Relaxed structures from a DFT study of interstitial Au in Si3N4 (P63/m)

They can include metastable forms and reference structures, such as a clean host or a free molecule. Learned potentials proposed many of the starting structures, and made any amorphous part.

A periodic cell (AuN96Si72, charge -3), relaxed in HSE06:
169
Lattice="0 -13.173 0 11.4082 -6.5865 0 -3.8027 6.5865 11.6245" pbc="T T T"
N 8.7 -15.459 0.727
Si 5.4 -14.672 0.727
Si 10.068 -14.282 0.727
Au 7.775 -12.968 0.729
N 5.041 -12.949 0.724
N 1.352 -11.235 0.716
Si -0.233 -10.512 0.719
Si 7.352 -10.423 0.726
N 9.088 -10.305 0.723
N 0.014 -8.819 0.726
N 4.72 -8.697 0.727
N 7.42 -8.672 0.727
Si 9.137 -8.425 0.723
Si 1.577 -8.112 0.729
Si 6.108 -7.657 0.73
N 8.979 -6.458 0.722
N 1.444 -6.384 0.732
N 5.18 -4.59 0.736
Si 3.586 -3.908 0.734
N 1.032 -2.171 0.725
N 3.809 -2.192 0.728
Si 2.422 -1.157 0.723
Si 9.844 -11.707 1.858
Si 8.976 -5.496 2.141
N 10.384 -17.625 2.18
Si 7.843 -15.877 2.178
N 6.231 -15.172 2.179
N 2.387 -13.384 2.184
Si 5.151 -11.98 2.175
Si 2.188 -11.666 2.169
N 3.76 -10.962 2.186
N 6.459 -10.852 2.202
Si 3.989 -9.25 2.187
N 2.4 -8.567 2.196
N 10.097 -8.447 2.228
N 6.104 -6.751 2.208
Si 1.362 -5.428 2.187
Si 6.002 -5.035 2.206
N 0.029 -4.368 2.204
N 2.8 -4.421 2.195
N 7.605 -4.41 2.193
Si 0.206 -2.671 2.185
N 10.196 -13.459 2.253
N 8.975 -11.261 3.523
N 8.631 -15.371 3.641
Si 5.399 -14.689 3.623
N 5.212 -12.961 3.615
N 1.364 -11.241 3.635
Si -0.22 -10.539 3.632
Si 7.427 -10.503 3.589
N 7.617 -8.77 3.633
N 4.801 -8.739 3.64
Si 1.581 -8.116 3.646
Si 9.212 -8.088 3.63
Si 6.225 -7.739 3.627
N 8.976 -6.372 3.65
Si 3.587 -3.904 3.647
N 1.039 -2.179 3.649
N 3.807 -2.186 3.637
Si 2.42 -1.154 3.636
Si 10.062 -14.371 3.65
N 0.019 -8.842 3.695
N 1.442 -6.389 3.652
N 5.18 -4.582 3.674
Si -1.608 -5.086 4.982
Si 5.198 -12.01 5.068
Si 2.216 -11.657 5.082
N 3.806 -10.976 5.078
N 6.598 -10.996 5.064
Si 4.014 -9.257 5.087
N 2.426 -8.565 5.103
N -1.397 -6.813 5.09
N 6.188 -6.79 5.09
Si 1.379 -5.43 5.089
Si 8.965 -5.434 5.091
Si 6.004 -5.065 5.128
N -0.007 -4.4 5.08
N 2.786 -4.405 5.107
N 7.593 -4.386 5.113
Si 0.21 -2.685 5.079
Si 7.815 -2.676 5.088
N -1.365 -1.959 5.094
N 6.235 -1.955 5.08
N 2.403 -0.206 5.093
N -1.027 2.154 5.095
N 8.626 -15.358 6.54
N 5.202 -12.963 6.52
N 1.371 -11.206 6.532
N 8.988 -11.218 6.49
Si -0.217 -10.503 6.538
Si 7.406 -10.51 6.512
N 4.822 -8.764 6.54
N 7.606 -8.79 6.522
Si 1.59 -8.104 6.548
Si 9.196 -8.11 6.535
Si -1.382 -7.745 6.537
Si 6.23 -7.742 6.537
N 1.419 -6.378 6.55
N 9.004 -6.384 6.546
N 1.023 -2.18 6.537
N 3.807 -2.195 6.539
Si 5.396 -1.514 6.533
Si 2.424 -1.159 6.542
N 0.001 -8.787 6.555
N 5.178 -4.63 6.593
Si 3.601 -3.916 6.565
Si 5.171 -12.015 7.979
N 3.793 -10.972 7.97
N 6.588 -11.019 7.963
Si 4.013 -9.259 7.993
N 2.431 -8.545 7.999
N -1.398 -6.792 7.981
N 6.207 -6.813 7.988
Si 1.396 -5.422 8.003
Si -1.586 -5.07 7.953
N 0.006 -4.39 7.985
N 2.793 -4.402 8.013
N 7.592 -4.399 8.006
Si 0.212 -2.672 7.989
Si 7.813 -2.687 7.997
N -1.375 -1.979 7.982
N 6.239 -1.955 7.975
N 2.386 -0.204 7.991
Si -2.434 1.151 8.002
Si 2.205 1.522 7.989
N -1.024 2.175 7.991
Si 5.993 -5.087 8.098
Si 7.391 -10.54 9.428
N 0.003 -8.773 9.445
N 4.828 -8.783 9.438
N 7.624 -8.841 9.383
Si 6.261 -7.783 9.428
Si -1.384 -7.739 9.437
N -2.433 -4.653 9.414
N 0.998 -2.153 9.439
N 3.815 -2.183 9.442
Si -2.221 -1.531 9.437
Si 5.41 -1.499 9.441
N -2.365 0.196 9.439
N 5.175 0.217 9.418
N 1.375 2.004 9.429
Si -0.221 2.683 9.448
N -2.765 4.407 9.426
Si 1.595 -8.103 9.456
N 1.411 -6.374 9.457
Si 3.623 -3.915 9.489
Si 2.421 -1.154 9.456
N 5.169 -4.675 9.556
N 6.39 -6.871 10.826
N 6.294 -1.86 10.842
N 3.803 -10.996 10.888
N 6.584 -11.038 10.882
Si 4.04 -9.29 10.901
N 2.428 -8.586 10.9
N -1.416 -6.797 10.887
Si 1.348 -5.394 10.897
Si -1.615 -5.078 10.885
N -0.043 -4.375 10.882
N 7.633 -4.368 10.879
N 2.656 -4.265 10.876
Si 0.186 -2.663 10.891
Si 7.811 -2.672 10.89
N -1.402 -1.981 10.888
N 2.301 -0.165 10.876
Si 5.176 1.091 10.928
Si -2.443 1.158 10.903
Si 2.2 1.551 10.894
N -1.005 2.166 10.899
Si 6.038 -5.118 11.223

A periodic cell (AuN96Si72, charge -2, net moment 1 μB), relaxed in HSE06:
169
Lattice="0 -13.173 0 11.4082 -6.5865 0 -3.8027 6.5865 11.6245" pbc="T T T"
Si 9.219 -8.092 0.51
N 8.629 -15.313 0.736
Si 5.415 -14.683 0.736
Si 10.032 -14.268 0.699
N 5.217 -12.962 0.734
N 1.37 -11.182 0.72
Si -0.237 -10.469 0.724
Si 7.397 -10.495 0.737
N -0.002 -8.762 0.729
N 4.821 -8.754 0.727
N 7.599 -8.791 0.733
Si 1.601 -8.127 0.728
Si 6.25 -7.738 0.723
N 1.474 -6.409 0.741
N 5.194 -4.608 0.734
Si 3.607 -3.921 0.731
N 3.839 -2.207 0.736
Si 2.453 -1.187 0.732
N 8.927 -11.288 0.78
N 8.825 -6.339 0.773
N 1.134 -2.309 0.751
N 10.05 -8.514 2.096
N 10.379 -17.578 2.178
Si 7.822 -15.816 2.189
N 6.237 -15.115 2.202
N 2.39 -13.384 2.171
N 10.027 -13.389 2.201
Si 5.184 -12.018 2.186
Si 2.206 -11.656 2.17
Si 9.803 -11.673 2.189
N 3.798 -10.984 2.177
N 6.568 -10.989 2.195
Si 4.023 -9.267 2.176
N 2.429 -8.582 2.188
N 6.174 -6.784 2.186
Si 1.382 -5.436 2.173
Si 8.949 -5.41 2.185
Si 6.018 -5.058 2.184
N -0.011 -4.406 2.188
N 2.798 -4.43 2.185
N 7.59 -4.347 2.219
Si 0.2 -2.684 2.154
Si 10.038 -14.333 3.641
N 5.204 -12.968 3.641
N 1.37 -11.214 3.625
N 8.972 -11.215 3.649
Si -0.215 -10.506 3.628
Si 7.395 -10.491 3.632
N 0.007 -8.792 3.645
N 4.826 -8.764 3.634
N 7.616 -8.777 3.619
Si 1.596 -8.112 3.633
Si 9.214 -8.095 3.555
Si 6.233 -7.739 3.625
N 1.415 -6.386 3.634
N 9.006 -6.37 3.632
N 5.177 -4.61 3.639
Si 3.591 -3.915 3.634
N 1.015 -2.186 3.621
N 3.799 -2.197 3.637
Si 2.412 -1.162 3.626
N 8.625 -15.336 3.652
Si 5.392 -14.691 3.661
N -1.375 -1.964 5.044
Si 5.182 -12.018 5.088
Si 2.211 -11.656 5.078
N 3.801 -10.975 5.074
N 6.583 -10.993 5.087
Si 4.018 -9.26 5.086
N 2.43 -8.556 5.09
N -1.402 -6.798 5.098
N 6.205 -6.792 5.081
Si 1.379 -5.431 5.084
Si 8.982 -5.435 5.084
Si -1.594 -5.074 5.092
Si 6.014 -5.067 5.086
N -0.004 -4.394 5.089
N 2.779 -4.408 5.086
N 7.605 -4.389 5.094
Si 0.205 -2.675 5.069
Si 7.809 -2.67 5.101
N 6.226 -1.96 5.122
N 2.387 -0.208 5.077
N -1.021 2.173 5.082
N 5.201 -12.955 6.538
N 1.375 -11.197 6.524
N 8.974 -11.218 6.546
Si -0.212 -10.503 6.535
Si 7.392 -10.504 6.542
N -0.002 -8.784 6.544
N 7.614 -8.792 6.522
N 4.828 -8.75 6.532
Si 1.589 -8.104 6.541
Si 9.204 -8.113 6.508
Si -1.39 -7.749 6.55
Si 6.241 -7.744 6.535
N 1.403 -6.381 6.535
N 9.02 -6.387 6.532
N 5.169 -4.625 6.529
Si 3.591 -3.905 6.542
N 1.018 -2.181 6.524
N 3.81 -2.19 6.546
Si 2.423 -1.156 6.537
N 8.619 -15.355 6.55
Si 5.408 -1.508 6.613
Si 5.147 -11.996 7.985
N 6.577 -10.991 7.992
N 3.787 -10.933 7.951
Si 4.022 -9.23 7.994
N 2.438 -8.528 7.99
N -1.411 -6.798 8.004
N 6.226 -6.801 7.976
Si 1.381 -5.431 7.99
Si -1.597 -5.07 8.001
Si 6 -5.085 7.988
N -0.006 -4.398 7.993
N 2.765 -4.402 7.98
N 7.595 -4.406 7.986
Si 0.218 -2.68 7.984
Si 7.805 -2.684 8.017
N -1.376 -1.996 7.964
N 2.369 -0.198 7.975
Si -2.421 1.149 7.992
Si 2.215 1.528 7.981
N -1.004 2.156 7.983
N 6.246 -1.927 8.073
Si 7.369 -10.469 9.446
N 0.037 -8.793 9.441
N 7.604 -8.762 9.439
N 4.828 -8.727 9.446
Si -1.35 -7.773 9.443
N 1.414 -6.375 9.443
N 5.123 -4.702 9.396
Si 3.594 -3.909 9.437
N 1.017 -2.167 9.433
N 3.796 -2.205 9.435
Si -2.201 -1.541 9.427
Si 2.447 -1.152 9.439
N -2.328 0.177 9.424
N 5.02 0.248 9.396
N 1.391 1.978 9.431
Si -0.196 2.666 9.438
N -2.668 4.277 9.419
Si 1.612 -8.095 9.452
Si 6.231 -7.681 9.478
N -2.433 -4.596 9.451
Si 5.416 -1.505 9.66
N 3.785 -10.943 10.898
N 6.515 -10.905 10.897
Si 4.03 -9.244 10.903
N 2.447 -8.528 10.906
N -1.296 -6.802 10.899
N 6.219 -6.71 10.901
Si 1.389 -5.427 10.901
Si -1.582 -5.065 10.898
Si 6.047 -4.802 10.9
N 7.742 -4.463 10.898
N 0.005 -4.387 10.897
N 2.779 -4.408 10.899
N 6.092 -2.755 10.898
Si 0.225 -2.669 10.893
N -1.373 -1.989 10.891
N 2.365 -0.2 10.894
Au 7.417 -0.222 10.895
Si -2.343 1.095 10.895
Si 5.135 1.127 10.897
Si 2.215 1.527 10.895
N -0.947 2.127 10.896
Si -3.552 3.865 10.897

A periodic cell (AuN96Si72, charge -1), relaxed in HSE06:
169
Lattice="0 -13.173 0 11.4082 -6.5865 0 -3.8027 6.5865 11.6245" pbc="T T T"
N 8.619 -15.326 0.736
Si 5.416 -14.699 0.726
Si 10.022 -14.305 0.726
N 5.233 -12.973 0.736
N 8.964 -11.217 0.737
N 1.413 -11.089 0.749
Si -0.217 -10.452 0.728
Si 7.378 -10.513 0.726
N 4.809 -8.768 0.725
N 7.569 -8.798 0.746
N 0.003 -8.742 0.746
Si 1.599 -8.09 0.727
Si 9.16 -8.134 0.727
Si 6.207 -7.742 0.728
N 1.409 -6.366 0.725
N 8.896 -6.404 0.75
N 5.189 -4.623 0.725
Si 3.601 -3.925 0.727
N 1.098 -2.265 0.75
N 3.835 -2.217 0.746
Si 2.464 -1.172 0.728
N 10.383 -17.586 2.17
Si 7.821 -15.84 2.184
N 6.237 -15.14 2.191
N 2.395 -13.371 2.17
N 9.994 -13.373 2.191
Si 5.187 -12.025 2.184
Si 9.808 -11.652 2.184
Si 2.216 -11.636 2.176
N 3.812 -10.979 2.192
N 6.585 -11.004 2.191
Si 4.014 -9.262 2.18
N 10.039 -8.56 2.17
N 2.438 -8.538 2.185
N 6.175 -6.791 2.185
Si 1.379 -5.431 2.18
Si 8.969 -5.435 2.176
Si 6.015 -5.064 2.18
N -0.007 -4.397 2.192
N 2.794 -4.428 2.185
N 7.602 -4.381 2.192
Si 0.222 -2.686 2.176
N 8.628 -15.346 3.64
Si 5.393 -14.696 3.637
Si 10.031 -14.327 3.637
N 5.211 -12.972 3.64
N 1.374 -11.203 3.633
N 8.976 -11.199 3.64
Si -0.214 -10.503 3.626
Si 7.392 -10.495 3.637
N 0.001 -8.785 3.634
N 4.825 -8.766 3.635
N 7.608 -8.778 3.634
Si 1.592 -8.106 3.632
Si 9.203 -8.105 3.626
Si 6.224 -7.74 3.632
N 1.403 -6.382 3.635
N 9.015 -6.38 3.633
N 5.179 -4.61 3.635
Si 3.591 -3.912 3.632
N 1.018 -2.174 3.633
N 3.798 -2.194 3.634
Si 2.418 -1.149 3.626
Si 5.183 -12.019 5.088
Si 2.21 -11.651 5.084
N 3.803 -10.978 5.086
N 6.585 -10.997 5.09
Si 4.015 -9.263 5.085
N 2.429 -8.558 5.085
N -1.409 -6.79 5.091
N 6.197 -6.789 5.085
Si 1.378 -5.432 5.085
Si 8.985 -5.432 5.084
Si -1.594 -5.065 5.088
Si 6.014 -5.063 5.085
N -0.002 -4.39 5.086
N 2.781 -4.41 5.085
N 7.606 -4.389 5.086
Si 0.212 -2.674 5.084
Si 7.818 -2.673 5.088
N -1.373 -1.967 5.082
N 6.231 -1.97 5.091
N 2.39 -0.204 5.082
N -1.019 2.173 5.082
N 8.623 -15.346 6.539
N 5.213 -12.967 6.539
N 1.377 -11.196 6.535
N 8.979 -11.203 6.539
Si -0.211 -10.499 6.536
Si 7.391 -10.503 6.547
N -0.004 -8.78 6.537
N 4.826 -8.76 6.533
N 7.606 -8.785 6.537
Si 1.59 -8.109 6.538
Si 9.197 -8.105 6.536
Si -1.384 -7.735 6.547
Si 6.228 -7.74 6.537
N 1.407 -6.385 6.533
N 9.008 -6.381 6.535
N 5.174 -4.612 6.533
Si 3.589 -3.908 6.538
N 1.022 -2.18 6.535
N 3.805 -2.192 6.537
Si 5.4 -1.52 6.547
Si 2.42 -1.154 6.536
Si 5.167 -12.021 7.997
N 3.8 -10.968 7.979
N 6.58 -10.999 8.002
Si 4.018 -9.254 7.989
N 2.435 -8.553 7.983
N -1.408 -6.784 8.002
N 6.19 -6.786 7.983
Si 1.384 -5.439 7.989
Si 6.005 -5.065 7.989
Si -1.587 -5.05 7.997
N 0.009 -4.392 7.98
N 2.782 -4.418 7.983
N 7.599 -4.397 7.979
Si 0.211 -2.675 7.99
Si 7.828 -2.686 7.997
N -1.365 -1.951 7.984
N 6.236 -1.974 8.002
N 2.372 -0.205 7.984
Si -2.424 1.156 7.99
Si 2.212 1.522 7.99
N -1.008 2.158 7.984
Si 7.388 -10.452 9.445
N 0.032 -8.804 9.426
N 4.817 -8.74 9.437
N 7.608 -8.742 9.426
Si 1.613 -8.112 9.447
Si -1.339 -7.758 9.445
Si 6.219 -7.718 9.447
N 1.429 -6.387 9.437
N 5.161 -4.631 9.437
N -2.39 -4.502 9.423
Si 3.575 -3.927 9.447
N 1.006 -2.181 9.445
N 3.767 -2.212 9.426
Si -2.204 -1.503 9.442
Si 5.357 -1.547 9.445
Si 2.404 -1.155 9.442
N -2.394 0.22 9.445
N 5.093 0.183 9.423
N 1.387 1.964 9.445
Si -0.201 2.661 9.442
N -2.705 4.322 9.423
Au 7.605 -13.173 10.897
Si 5.238 -12.049 10.898
N 3.823 -10.996 10.898
N 6.48 -10.775 10.899
Si 4.042 -9.285 10.899
N 2.449 -8.567 10.899
N -1.165 -6.809 10.899
N 6.195 -6.767 10.899
Si 1.345 -5.444 10.899
Si -1.645 -5.097 10.898
Si 6.02 -5.029 10.899
N -0.027 -4.398 10.898
N 2.763 -4.423 10.899
N 7.612 -4.362 10.898
Si 0.195 -2.688 10.897
Si 7.815 -2.61 10.898
N 6.091 -2.174 10.898
N -1.371 -1.941 10.897
N 2.366 -0.215 10.897
Si -2.427 1.177 10.897
Si 2.232 1.514 10.897
N -0.997 2.158 10.897

A periodic cell (AuN96Si72, net moment 1 μB), relaxed in HSE06:
169
Lattice="0 -13.173 0 11.4082 -6.5865 0 -3.8027 6.5865 11.6245" pbc="T T T"
N 8.621 -15.342 0.731
Si 5.396 -14.694 0.728
Si 10.027 -14.326 0.729
N 5.219 -12.969 0.731
N 1.368 -11.204 0.721
N 8.975 -11.209 0.731
Si -0.218 -10.488 0.729
Si 7.393 -10.499 0.728
N 0.003 -8.777 0.732
N 4.821 -8.757 0.731
N 7.599 -8.782 0.731
Si 1.596 -8.107 0.73
Si 9.191 -8.118 0.729
Si 6.222 -7.738 0.73
N 1.414 -6.384 0.731
N 9.018 -6.386 0.721
N 5.173 -4.62 0.731
Si 3.59 -3.916 0.73
N 1.021 -2.17 0.721
N 3.806 -2.201 0.731
Si 2.434 -1.154 0.729
N 10.389 -17.585 2.181
Si 7.817 -15.849 2.181
N 6.231 -15.147 2.181
N 2.392 -13.378 2.181
N 10.002 -13.377 2.181
Si 5.182 -12.019 2.181
Si 2.207 -11.653 2.179
Si 9.816 -11.652 2.181
N 3.8 -10.979 2.179
N 6.583 -10.996 2.181
Si 4.014 -9.263 2.181
N 2.429 -8.56 2.182
N 10.034 -8.556 2.181
N 6.198 -6.79 2.182
Si 1.379 -5.432 2.181
Si 8.988 -5.435 2.179
Si 6.014 -5.065 2.181
N 0 -4.388 2.179
N 2.781 -4.411 2.182
N 7.608 -4.393 2.179
Si 0.213 -2.672 2.179
N 8.625 -15.347 3.634
Si 5.394 -14.695 3.632
Si 10.028 -14.327 3.632
N 5.213 -12.969 3.634
N 1.373 -11.203 3.632
N 8.978 -11.203 3.634
Si -0.212 -10.498 3.633
Si 7.393 -10.498 3.632
N -0.001 -8.783 3.633
N 4.823 -8.763 3.633
N 7.606 -8.783 3.633
Si 1.591 -8.108 3.633
Si 9.197 -8.108 3.633
Si 6.226 -7.741 3.633
N 1.408 -6.383 3.633
N 9.015 -6.383 3.632
N 5.177 -4.615 3.633
Si 3.59 -3.911 3.633
N 1.019 -2.175 3.632
N 3.803 -2.195 3.633
Si 2.423 -1.154 3.633
Si 5.185 -12.022 5.086
Si 2.212 -11.652 5.084
N 3.805 -10.979 5.086
N 6.587 -10.999 5.084
Si 4.014 -9.262 5.085
N 2.428 -8.561 5.084
N -1.41 -6.792 5.085
N 6.199 -6.79 5.084
Si 1.38 -5.433 5.085
Si 8.984 -5.432 5.084
Si -1.596 -5.067 5.087
Si 6.013 -5.066 5.085
N -0.003 -4.393 5.086
N 2.78 -4.409 5.084
N 7.605 -4.388 5.086
Si 0.212 -2.677 5.084
Si 7.818 -2.672 5.087
N -1.374 -1.974 5.083
N 6.231 -1.97 5.084
N 2.395 -0.203 5.083
N -1.022 2.176 5.083
N 8.626 -15.343 6.544
N 5.215 -12.973 6.544
N 1.37 -11.206 6.534
N 8.974 -11.204 6.544
Si -0.213 -10.502 6.536
Si 7.387 -10.488 6.536
N 0.003 -8.788 6.534
N 4.818 -8.755 6.535
N 7.608 -8.777 6.534
Si 1.593 -8.108 6.537
Si 9.201 -8.107 6.536
Si -1.368 -7.74 6.536
Si 6.224 -7.74 6.537
N 1.416 -6.382 6.535
N 9.019 -6.384 6.534
N 5.173 -4.623 6.535
Si 3.59 -3.913 6.537
N 1.018 -2.171 6.534
N 3.796 -2.196 6.534
Si 5.389 -1.532 6.536
Si 2.419 -1.151 6.536
Si 5.15 -12.005 7.983
N 3.782 -10.965 7.983
N 6.537 -10.939 7.981
Si 4.011 -9.252 7.989
N 2.427 -8.55 7.99
N -1.333 -6.779 7.981
N 6.191 -6.796 7.99
Si 1.39 -5.435 7.989
Si 6.007 -5.073 7.989
Si -1.564 -5.045 7.983
N 0.021 -4.38 7.983
N 2.79 -4.414 7.99
N 7.604 -4.416 7.983
Si 0.218 -2.664 7.991
Si 7.821 -2.71 7.983
N -1.37 -1.966 7.988
N 6.204 -2.043 7.981
N 2.387 -0.203 7.988
Si -2.416 1.142 7.991
Si 2.197 1.521 7.991
N -1.018 2.169 7.988
Au 7.605 -13.173 9.446
Si 7.379 -10.487 9.445
N 0.009 -8.784 9.445
N 4.813 -8.755 9.445
N 7.602 -8.774 9.445
Si 1.596 -8.103 9.445
Si -1.363 -7.735 9.445
Si 6.219 -7.739 9.445
N 1.42 -6.378 9.445
N 5.175 -4.627 9.445
N -2.36 -4.5 9.445
Si 3.592 -3.918 9.445
N 1.021 -2.165 9.445
N 3.797 -2.203 9.445
Si -2.209 -1.529 9.445
Si 5.392 -1.539 9.445
Si 2.428 -1.149 9.445
N -2.386 0.198 9.445
N 5.077 0.206 9.445
N 1.364 1.967 9.445
Si -0.219 2.677 9.445
N -2.717 4.294 9.445
Si 5.15 -12.005 10.907
N 3.782 -10.965 10.906
N 6.537 -10.938 10.909
Si 4.011 -9.252 10.901
N 2.427 -8.55 10.9
N -1.333 -6.779 10.909
N 6.19 -6.796 10.9
Si 1.39 -5.435 10.901
Si 6.007 -5.073 10.901
Si -1.564 -5.045 10.907
N 0.021 -4.38 10.906
N 2.79 -4.414 10.9
N 7.604 -4.415 10.907
Si 0.218 -2.664 10.899
Si 7.821 -2.71 10.907
N -1.37 -1.966 10.902
N 6.204 -2.043 10.909
N 2.387 -0.203 10.902
Si -2.416 1.142 10.899
Si 2.197 1.521 10.899
N -1.018 2.169 10.902

A periodic cell (AuN96Si72, charge +1), relaxed in HSE06:
169
Lattice="0 -13.173 0 11.4082 -6.5865 0 -3.8027 6.5865 11.6245" pbc="T T T"
N 8.627 -15.351 0.726
Si 5.399 -14.694 0.727
Si 10.025 -14.324 0.727
N 5.209 -12.97 0.726
N 1.366 -11.21 0.727
N 8.98 -11.2 0.726
Si -0.215 -10.485 0.74
Si 7.392 -10.503 0.727
N 0 -8.776 0.727
N 4.818 -8.758 0.726
N 7.6 -8.786 0.727
Si 1.592 -8.105 0.73
Si 9.188 -8.117 0.74
Si 6.223 -7.742 0.73
N 1.415 -6.381 0.726
N 9.025 -6.386 0.727
N 5.175 -4.622 0.726
Si 3.593 -3.914 0.73
N 1.017 -2.165 0.727
N 3.808 -2.199 0.727
Si 2.435 -1.158 0.74
N 10.389 -17.584 2.184
Si 7.818 -15.85 2.178
N 6.233 -15.145 2.177
N 2.394 -13.379 2.184
N 9.999 -13.376 2.177
Si 5.181 -12.02 2.178
Si 2.209 -11.654 2.187
Si 9.817 -11.651 2.178
N 3.8 -10.978 2.175
N 6.584 -10.999 2.177
Si 4.013 -9.261 2.18
N 2.427 -8.56 2.179
N 10.033 -8.558 2.184
N 6.199 -6.792 2.179
Si 1.381 -5.432 2.18
Si 8.988 -5.433 2.187
Si 6.014 -5.068 2.18
N 0.001 -4.388 2.175
N 2.782 -4.409 2.179
N 7.607 -4.394 2.175
Si 0.211 -2.673 2.187
N 8.626 -15.349 3.63
Si 5.394 -14.695 3.627
Si 10.029 -14.327 3.627
N 5.211 -12.97 3.63
N 1.373 -11.204 3.637
N 8.979 -11.202 3.63
Si -0.211 -10.497 3.638
Si 7.393 -10.498 3.627
N 0 -8.782 3.632
N 4.823 -8.764 3.631
N 7.605 -8.783 3.632
Si 1.592 -8.107 3.632
Si 9.196 -8.109 3.638
Si 6.225 -7.741 3.632
N 1.407 -6.382 3.631
N 9.016 -6.383 3.637
N 5.178 -4.615 3.631
Si 3.592 -3.912 3.632
N 1.019 -2.174 3.637
N 3.803 -2.196 3.632
Si 2.424 -1.156 3.638
Si 5.184 -12.02 5.078
Si 2.212 -11.654 5.087
N 3.804 -10.98 5.09
N 6.586 -10.998 5.081
Si 4.015 -9.262 5.083
N 2.43 -8.558 5.084
N -1.409 -6.792 5.081
N 6.197 -6.79 5.084
Si 1.379 -5.433 5.083
Si 8.987 -5.431 5.087
Si -1.594 -5.067 5.078
Si 6.014 -5.065 5.083
N -0.003 -4.392 5.09
N 2.782 -4.412 5.084
N 7.607 -4.389 5.09
Si 0.21 -2.675 5.088
Si 7.817 -2.673 5.078
N -1.376 -1.974 5.089
N 6.231 -1.971 5.081
N 2.397 -0.205 5.089
N -1.021 2.178 5.089
N 8.623 -15.338 6.538
N 5.222 -12.972 6.538
N 1.372 -11.209 6.541
N 8.971 -11.21 6.538
Si -0.21 -10.5 6.538
Si 7.39 -10.486 6.525
N 0.006 -8.786 6.538
N 4.824 -8.764 6.536
N 7.605 -8.776 6.538
Si 1.597 -8.107 6.535
Si 9.197 -8.106 6.538
Si -1.367 -7.744 6.526
Si 6.222 -7.737 6.535
N 1.406 -6.383 6.536
N 9.021 -6.381 6.541
N 5.178 -4.614 6.536
Si 3.589 -3.917 6.535
N 1.016 -2.171 6.541
N 3.797 -2.199 6.538
Si 5.385 -1.531 6.525
Si 2.421 -1.156 6.538
Si 5.166 -12.005 7.968
N 3.794 -10.977 7.997
N 6.559 -10.957 7.983
Si 4.018 -9.258 7.988
N 2.436 -8.555 7.988
N -1.36 -6.789 7.984
N 6.19 -6.787 7.988
Si 1.382 -5.438 7.988
Si -1.572 -5.059 7.968
Si 6.008 -5.065 7.988
N 0.005 -4.384 7.997
N 2.782 -4.419 7.988
N 7.609 -4.399 7.997
Si 0.21 -2.667 7.991
Si 7.813 -2.697 7.968
N -1.383 -1.981 7.994
N 6.209 -2.015 7.983
N 2.407 -0.207 7.994
Si -2.415 1.151 7.991
Si 2.204 1.515 7.991
N -1.024 2.187 7.994
Au 7.606 -13.173 9.443
Si 7.357 -10.44 9.445
N 0.024 -8.799 9.445
N 4.828 -8.765 9.443
N 7.607 -8.753 9.445
Si 1.612 -8.108 9.443
Si -1.311 -7.739 9.445
Si 6.216 -7.724 9.443
N 1.403 -6.385 9.443
N -2.458 -4.646 9.445
N 5.177 -4.61 9.443
Si 3.581 -3.929 9.443
N 1.007 -2.166 9.446
N 3.776 -2.209 9.445
Si 5.363 -1.582 9.445
Si -2.203 -1.507 9.446
Si 2.407 -1.155 9.446
N -2.379 0.211 9.446
N 5.252 0.193 9.445
N 1.372 1.954 9.446
Si -0.204 2.661 9.446
N -2.794 4.451 9.445
Si 5.166 -12.005 10.921
N 3.794 -10.978 10.892
N 6.559 -10.957 10.906
Si 4.018 -9.258 10.898
N 2.436 -8.555 10.898
N -1.36 -6.789 10.906
N 6.19 -6.787 10.898
Si 1.381 -5.438 10.898
Si -1.572 -5.059 10.922
Si 6.009 -5.065 10.898
N 0.004 -4.384 10.892
N 2.782 -4.419 10.898
N 7.609 -4.399 10.892
Si 0.21 -2.667 10.901
Si 7.813 -2.697 10.921
N -1.383 -1.981 10.897
N 6.209 -2.015 10.906
N 2.407 -0.207 10.897
Si -2.415 1.151 10.9
Si 2.205 1.515 10.901
N -1.024 2.187 10.897
